Relaxed structures from a DFT study of a Si dangling bond (backed by two Si and one O) near the interface of HfO2/nitrided SiO2 on Si(001)

They can include metastable forms and reference structures, such as a clean host or a free molecule. Learned potentials proposed many of the starting structures, and made any amorphous part.

A periodic cell (H7Hf66N16O244Si248, net moment 1 μB), relaxed in HSE06:
581
Lattice="10.8885 10.8885 0 -10.8885 10.8885 0 0.129 1.8907 38.3862" pbc="T T T"
O 0.235 6.119 0.027
O 0.235 17.007 0.027
O 2.223 8.252 0.053
O 2.223 19.14 0.053
Si 1.68 2.235 0.276
Si -3.859 7.471 0.344
Si 7.029 7.471 0.344
Si -1.732 9.767 0.338
Si 9.157 9.767 0.338
Si -4.357 12.137 0.306
Si 6.531 12.137 0.306
Si 1.68 13.123 0.276
Si -0.923 4.992 0.378
Si -6.172 10.555 0.447
Si 4.716 10.555 0.447
Si -0.923 15.88 0.377
Si 3.862 4.432 0.528
Si 3.862 15.321 0.528
Si 1.221 7.172 0.827
Si 1.221 18.06 0.827
Si -8.067 11.457 1.542
Si 2.821 11.457 1.542
Si -5.336 14.024 1.527
Si 5.553 14.024 1.527
Si 0.069 3.274 1.659
Si -2.646 5.962 1.666
Si -5.393 8.691 1.67
Si 5.495 8.691 1.67
Si 0.069 14.162 1.658
Si -2.646 16.851 1.666
Si -0.119 8.756 1.786
Si -2.752 11.309 1.782
Si 8.136 11.309 1.782
Si -0.119 19.645 1.786
Si 2.739 5.871 1.989
Si 2.739 16.76 1.989
Si -4.021 4.541 2.941
Si -4.021 15.43 2.941
Si -1.319 1.875 2.978
Si -9.472 10.111 2.952
Si 1.417 10.111 2.952
Si -6.757 12.775 3.005
Si -1.319 12.764 2.978
Si 4.132 12.775 3.005
Si -1.415 7.34 3.139
Si -6.737 7.354 3.09
Si 4.152 7.353 3.09
Si -1.415 18.229 3.139
Si 1.341 4.51 3.225
Si -4.073 9.956 3.158
Si 6.816 9.955 3.158
Si 1.34 15.399 3.224
Si 0.068 0.545 4.362
Si -2.682 3.223 4.363
Si -5.351 5.94 4.367
Si 5.537 5.94 4.367
Si -8.152 8.725 4.375
Si 2.737 8.724 4.376
Si -5.452 11.388 4.406
Si 0.068 11.433 4.362
Si 5.437 11.388 4.406
Si -2.683 14.112 4.363
Si 2.79 3.183 4.468
Si -0.018 5.962 4.464
Si -2.722 8.657 4.53
Si 8.167 8.656 4.53
Si 2.789 14.071 4.467
Si -0.018 16.851 4.464
Si 4.149 4.604 5.742
Si 1.394 7.339 5.746
Si -1.299 10.059 5.745
Si 9.59 10.06 5.745
Si -4.057 12.753 5.724
Si 6.832 12.753 5.724
Si 4.149 15.492 5.741
Si 1.394 18.228 5.746
Si 1.402 1.847 5.805
Si -1.366 4.579 5.791
Si -4.06 7.276 5.835
Si 6.829 7.276 5.835
Si -6.803 10.049 5.784
Si 4.085 10.049 5.784
Si 1.402 12.735 5.805
Si -1.366 15.468 5.791
Si 0.031 3.232 7.137
Si 2.773 5.966 7.087
Si -5.437 8.675 7.139
Si 0.028 8.683 7.111
Si 5.452 8.675 7.14
Si -2.689 11.404 7.088
Si 8.201 11.405 7.088
Si -5.401 14.115 7.104
Si 0.03 14.12 7.136
Si 5.486 14.115 7.102
Si 2.773 16.855 7.085
Si 0.029 19.572 7.112
Si -2.691 5.934 7.182
Si -8.146 11.382 7.176
Si 2.742 11.381 7.175
Si -2.69 16.822 7.182
Si -1.355 1.862 8.473
Si -4.077 4.578 8.49
Si 1.415 4.615 8.464
Si -6.783 7.302 8.485
Si -1.293 7.307 8.503
Si 4.107 7.302 8.487
Si -9.523 10.015 8.494
Si 1.365 10.014 8.493
Si -4.04 10.05 8.472
Si 6.849 10.05 8.471
Si -6.77 12.779 8.491
Si -1.357 12.751 8.471
Si 4.118 12.779 8.489
Si -4.076 15.467 8.493
Si 1.415 15.503 8.463
Si -1.292 18.196 8.503
Si -2.699 3.246 9.824
Si 2.708 8.627 9.82
Si -2.688 8.663 9.826
Si 8.201 8.663 9.826
Si -5.4 11.424 9.845
Si 0.002 11.388 9.823
Si 5.489 11.424 9.843
Si 10.894 11.391 9.827
Si -2.698 14.134 9.827
Si 2.76 14.158 9.85
Si 2.708 19.514 9.819
Si 2.761 3.27 9.852
Si 5.457 5.931 9.855
Si 0.097 5.96 9.879
Si 0.098 16.849 9.878
Si 5.456 16.819 9.852
Si 1.349 1.91 11.147
Si -6.821 10.008 11.09
Si 4.068 10.01 11.089
Si 1.346 12.795 11.141
Si -1.303 4.576 11.165
Si -4.031 7.269 11.173
Si -1.312 9.993 11.191
Si -4.077 12.85 11.217
Si 6.812 12.851 11.215
Si -1.299 15.464 11.167
Si -4.029 18.16 11.175
Si -1.31 20.883 11.192
Si 4.084 4.635 11.274
Si 1.475 7.273 11.308
Si 4.084 15.523 11.272
Si 1.476 18.161 11.308
Si -5.517 8.588 12.414
Si 5.373 8.592 12.415
Si -8.177 11.396 12.407
Si -2.676 11.439 12.433
Si 2.71 11.396 12.402
Si 8.213 11.44 12.431
Si -2.619 5.929 12.542
Si -2.616 16.817 12.543
Si 0.033 3.253 12.58
Si 0.071 8.637 12.587
Si 0.033 14.138 12.577
Si 5.451 14.221 12.649
Si 0.071 19.525 12.587
Si -5.436 14.224 12.652
Si 2.838 5.959 12.805
Si 2.835 16.843 12.804
Si -4.179 10.085 13.532
Si 6.713 10.087 13.534
Si 1.436 10.05 13.847
Si -6.901 12.773 13.799
Si 3.981 12.771 13.791
Si 1.436 20.937 13.85
Si -1.343 12.703 13.872
Si 9.545 12.706 13.872
Si -1.247 7.261 13.966
Si -4.012 15.597 14.025
Si 6.875 15.595 14.024
Si -1.244 18.148 13.968
Si 1.358 4.585 14.082
Si 1.363 15.458 14.08
Si -6.576 7.328 14.165
Si 4.314 7.331 14.166
Si -3.057 8.495 14.697
Si -3.053 19.383 14.697
Si -5.694 11.169 14.93
Si 5.194 11.174 14.926
Si -2.521 3.347 15.19
Si -7.859 9.003 15.213
Si 3.031 9.007 15.212
Si -10.683 11.519 15.192
Si 0.21 11.521 15.193
Si -2.521 14.234 15.19
Si -4.405 6.716 15.318
Si -8.475 13.737 15.268
Si 2.418 13.726 15.277
Si -4.405 17.606 15.318
Si -0.299 5.603 15.478
Si -0.293 16.485 15.477
O -1.383 4.415 15.586
O -6.739 10.125 15.614
O 4.151 10.129 15.613
O -1.383 15.303 15.587
O -9.613 12.635 15.761
O 1.281 12.626 15.767
H -2.88 9.138 16.005
H 8.008 9.137 16.005
O -4.926 11.908 16.121
O 5.956 11.92 16.117
O -0.524 10.716 16.411
O -0.528 21.606 16.413
H 3.106 14.222 16.489
O 2.281 8.586 16.598
O -3.054 13.632 16.608
O 7.835 13.635 16.609
O 2.281 19.466 16.599
O -3.647 6.742 16.862
O -3.649 17.632 16.862
O -0.093 5.877 17.085
O -0.085 16.76 17.084
Si -3.891 12.396 17.221
Si 6.994 12.4 17.219
O 7.981 11.17 17.544
O -2.901 11.169 17.55
Si -1.491 10.387 17.654
Si 9.391 10.389 17.654
O 2.281 6.29 17.804
O -6.433 7.817 17.817
O 4.454 7.819 17.815
O -1.664 8.754 17.793
O 2.285 17.172 17.812
O -1.666 19.644 17.793
Si 2.825 7.799 17.915
Si 2.826 18.683 17.918
Si -2.934 7.735 17.988
Si -2.936 18.625 17.988
Si 0.875 5.698 18.378
O -4.818 12.899 18.439
O 6.066 12.903 18.438
Si 0.876 16.584 18.382
O -4.088 8.76 18.456
O 6.799 8.762 18.456
O 1.416 4.173 18.753
O -6.677 14.827 18.835
O 4.212 14.834 18.849
O 1.413 15.061 18.766
O -0.807 11.023 18.984
O 10.073 11.025 18.984
Si -5.474 8.227 19.057
Si 5.413 8.228 19.056
O -2.614 6.732 19.267
Si -5.253 14.184 19.29
Si 5.636 14.186 19.296
O -2.616 17.62 19.266
N 2.391 8.35 19.43
N 2.393 19.237 19.432
Si 2.798 4.228 19.623
Si 2.796 15.117 19.636
N -4.005 15.226 19.587
N 6.885 15.226 19.589
O 0.265 6.399 19.718
O 0.263 17.29 19.719
O -8.162 11.083 19.842
O 2.728 11.084 19.842
O -5.166 6.889 19.929
O 5.721 6.888 19.927
O -6.068 9.419 19.954
O 4.82 9.418 19.955
Si -3.865 5.932 20.053
Si -3.866 16.82 20.052
Si -7.667 9.584 20.214
Si 3.22 9.584 20.213
Si -1.306 11.755 20.323
Si 9.579 11.756 20.324
O -2.495 12.797 20.311
O 8.39 12.799 20.313
O 2.797 5.541 20.531
O 2.793 16.427 20.547
O -8.054 13.806 20.664
O 2.836 13.801 20.671
O 0.077 1.685 20.903
O 0.079 12.575 20.903
O -5.425 13.581 20.902
O 5.467 13.579 20.906
O -1.103 4.226 21.101
O -1.103 15.115 21.1
Hf 1.809 7.279 21.173
Hf 1.807 18.172 21.178
O -1.478 10.59 21.415
O 9.405 10.591 21.416
Hf -3.147 14.431 21.434
Hf 7.742 14.432 21.437
Hf -1.137 6.336 21.497
Hf -1.138 17.225 21.496
O -0.113 8.257 21.592
Hf -8.959 11.514 21.579
Hf 1.932 11.516 21.58
O -0.114 19.149 21.592
N -3.296 5.711 21.656
Si -6.823 13.662 21.722
Si 4.069 13.659 21.727
N -3.298 16.599 21.654
N -8.204 9.438 21.847
N 2.684 9.437 21.846
Si -0.287 3.03 21.871
Si -0.287 13.919 21.871
O -2.548 8.216 21.966
O -2.548 19.103 21.965
Si -1.297 9.201 22.176
Si -1.3 20.09 22.177
O 0.654 5.886 22.292
O 0.652 16.779 22.294
O -7.302 12.301 22.479
O 3.59 12.298 22.482
O 1.066 3.329 22.629
O 1.065 14.22 22.63
O -1.558 13.393 22.732
O 9.33 13.393 22.733
O 2.984 6.75 22.845
O -6.813 14.869 22.798
O 4.077 14.868 22.801
O 2.984 17.642 22.848
O -5.407 8.162 23.044
O 5.48 8.16 23.042
Hf -3.767 7.147 23.247
Hf -3.768 18.034 23.246
Hf 2.149 4.951 23.408
O -3.878 14.299 23.384
O 7.011 14.3 23.387
Hf 2.15 15.842 23.406
O -9.519 11.304 23.504
O 1.371 11.305 23.504
O -1.663 6.335 23.646
O -1.665 17.223 23.646
Hf -7.242 8.531 23.664
Hf 3.645 8.529 23.662
O -1.182 9.595 23.749
O -1.184 20.483 23.75
O 1.459 8.37 24.309
O 1.459 19.26 24.309
Hf -2.524 13.192 24.537
Hf 8.364 13.191 24.539
Hf -5.539 15.014 24.542
Hf 5.35 15.015 24.545
Hf -7.815 12.159 24.584
Hf 3.074 12.158 24.586
O -5.947 13.004 24.624
O 4.943 13.004 24.626
O -4.504 5.885 24.757
O -3.777 11.571 24.757
O 7.111 11.571 24.758
O -4.505 16.772 24.756
Hf 0.572 9.993 24.945
Hf 0.571 20.882 24.946
O 1.083 5.653 24.974
O -7.295 10.276 25.03
O 3.592 10.275 25.031
O 1.084 16.541 24.973
O 3.607 4.912 25.134
O -3.384 8.296 25.055
O -1.07 11.834 25.079
O 9.818 11.834 25.08
O -8.839 13.899 25.056
O 2.051 13.898 25.057
O 3.607 15.801 25.135
O -3.387 19.184 25.055
O -0.979 3.658 25.185
O -0.979 14.546 25.184
Hf -0.948 5.647 25.335
Hf -2.571 10.098 25.347
Hf 8.316 10.097 25.347
Hf -0.948 16.536 25.334
O 3.745 7.642 25.491
O 3.744 18.533 25.493
Hf 0.334 2.291 25.965
Hf 1.95 7.232 26.002
O -9.388 11.5 26.007
O 1.5 11.5 26.007
Hf 0.334 13.179 25.964
Hf 1.949 18.121 26.002
O -0.935 9.47 26.284
O -0.937 20.358 26.284
O -3.177 13.475 26.428
O 7.712 13.475 26.43
Hf -3.978 6.865 26.538
Hf -5.109 12.307 26.471
Hf 5.78 12.307 26.473
Hf -3.979 17.753 26.537
O -2.396 5.757 26.622
O -5.557 14.487 26.613
O 5.331 14.488 26.614
O -2.396 16.645 26.621
O -7.229 12.502 26.695
O 3.66 12.501 26.696
O 1.441 9.07 26.752
Hf -7.667 14.67 26.839
Hf 3.221 14.671 26.839
O 1.44 19.959 26.752
O -0.014 6.692 27.04
O -0.014 17.58 27.04
Hf -7.822 10.398 27.196
Hf 3.067 10.398 27.196
O -5.306 8.19 27.343
O 5.581 8.19 27.343
O -3.188 10.896 27.275
O 7.7 10.896 27.275
O 1.4 3.242 27.591
O 2.618 5.934 27.63
O -5.788 10.638 27.552
O 5.1 10.637 27.552
O -0.653 12.698 27.627
O 10.235 12.698 27.628
O 1.399 14.132 27.591
O 2.618 16.822 27.629
O -5.037 16.657 27.932
O 5.852 16.658 27.932
O -2.793 8.222 27.996
Hf -0.801 8.484 27.99
O -2.793 19.11 27.996
Hf -0.801 19.372 27.99
Hf -2.593 12.717 28.254
Hf 8.295 12.716 28.255
O -4.667 12.846 28.416
O 6.221 12.846 28.418
Hf -4.32 9.556 28.537
Hf 6.569 9.555 28.537
Hf 4.397 7.171 28.635
O 3.089 8.791 28.639
Hf 4.397 18.06 28.634
O 3.089 19.679 28.639
O -8.966 11.225 28.67
O 1.922 11.225 28.671
O -7.004 14.709 28.838
O 3.884 14.71 28.839
Hf -4.953 14.803 28.806
Hf 5.935 14.804 28.806
Hf 0.896 5.727 28.858
Hf 0.896 16.615 28.858
Hf -10.16 12.861 29.195
Hf 0.728 12.861 29.195
O 0.555 7.664 29.347
O -0.571 10.014 29.265
O -2.965 14.487 29.338
O 7.923 14.487 29.338
O 0.555 18.553 29.347
O -0.572 20.902 29.265
O -0.182 4.074 29.534
O -0.182 14.962 29.534
O -5.266 8.306 29.84
O 5.622 8.306 29.84
Hf 1.526 9.59 29.933
Hf 1.526 20.478 29.933
O -1.364 12.584 29.965
O 9.525 12.584 29.965
O 2.066 5.67 30.346
O 4.641 6.052 30.346
O -3.518 10.479 30.28
O 7.37 10.48 30.28
O 2.066 16.559 30.346
O 4.641 16.941 30.345
O -8.898 13.757 30.61
O 1.991 13.757 30.61
Hf -7.468 15.261 30.796
Hf 3.42 15.261 30.796
Hf -1.585 3.673 30.915
O 0.833 11.609 30.939
O -5.38 14.457 30.887
O 5.508 14.457 30.888
Hf -1.585 14.562 30.915
O 0.833 22.497 30.939
O -2.064 5.572 31.16
O -7.888 9.797 31.178
O 3.001 9.797 31.179
Hf -1.169 10.92 31.201
O -2.064 16.461 31.16
Hf -1.169 21.809 31.201
O 0.163 9.268 31.641
O 0.163 20.156 31.641
Hf -5.396 7.464 31.733
Hf 5.492 7.464 31.734
Si -4.187 10.663 31.852
Si 6.702 10.663 31.852
N -5.343 11.945 32.061
N 5.546 11.945 32.061
Si -4.861 13.545 32.152
Si 6.027 13.545 32.152
O -3.184 13.656 32.309
O 7.705 13.656 32.309
O 0.157 4.121 32.36
N -5.172 9.383 32.378
N 5.717 9.383 32.378
Hf -9.711 13.158 32.395
Hf 1.178 13.158 32.395
O 0.157 15.009 32.36
Si -2.407 6.381 32.52
Si -2.407 17.269 32.52
O -3.982 6.486 32.646
O 0.546 6.678 32.632
O -1.768 7.888 32.551
Hf -6.888 10.465 32.648
Hf 4.001 10.465 32.648
N -0.797 12.65 32.563
N 10.092 12.65 32.563
O -3.982 17.375 32.647
O 0.546 17.567 32.632
O -1.768 18.776 32.551
Si -0.174 8.135 32.733
N -2.72 10.981 32.658
N 8.169 10.981 32.658
Si -0.174 19.023 32.733
O -7.81 14.751 32.813
O 3.078 14.752 32.813
O 4.017 6.968 32.908
O 4.017 17.857 32.908
Si -2.312 12.49 33.283
Si 8.577 12.49 33.283
Si -0.003 5.353 33.393
Si -0.003 16.242 33.393
O -8.302 12.05 33.49
O 2.586 12.05 33.49
O -5.332 14.317 33.499
O 5.556 14.317 33.499
O -1.597 5.573 33.69
O -1.597 16.462 33.69
O 2.946 9.498 34.027
O 2.946 20.387 34.027
Si -6.76 14.766 34.076
Si 4.129 14.766 34.076
O 0.337 8.678 34.16
O 0.337 19.566 34.16
Si 3.977 6.804 34.504
Si 3.977 17.693 34.504
O 0.711 5.039 34.814
Si 1.83 8.636 34.785
O 0.711 15.928 34.814
Si 1.83 19.524 34.785
O -2.6 12.783 34.87
O 8.288 12.783 34.87
O -9.856 13.397 34.874
O 1.032 13.397 34.874
O -6.64 16.147 34.863
O 4.249 16.147 34.863
O 2.484 7.173 35.012
Si -8.399 12.635 35.017
Si 2.489 12.635 35.017
O 2.485 18.061 35.012
O -5.749 7.688 35.24
O 5.139 7.688 35.24
O -7.23 13.705 35.21
O 3.658 13.705 35.21
Si 0.437 3.777 35.786
Si 0.437 14.666 35.786
O -1.148 3.698 36.005
O -1.148 14.587 36.005
O 1.602 9.258 36.245
O 1.602 20.146 36.244
O -8.355 11.656 36.254
O 2.534 11.656 36.255
Si -2.215 13.409 36.332
Si 8.673 13.408 36.332
Si -5.745 8.335 36.718
Si 5.143 8.335 36.717
O -6.645 9.684 36.676
O 4.244 9.684 36.675
Si -8.158 10.189 36.89
Si 2.73 10.189 36.89
O 1.214 3.718 37.182
O -3.503 13.981 37.162
O 7.386 13.981 37.163
O 1.214 14.607 37.182
O -4.303 8.737 37.319
O 6.586 8.737 37.319
O -1.348 12.386 37.268
O 9.54 12.386 37.268
H -6.286 12.093 37.419
H 4.602 12.093 37.42
H -1.304 6.367 37.468
H -1.304 17.256 37.467
O 4.493 7.232 37.68
O 4.493 18.121 37.68
O 2.916 5.263 38.298
O -2.629 10.473 38.285
O 8.259 10.473 38.285
O 2.916 16.151 38.298
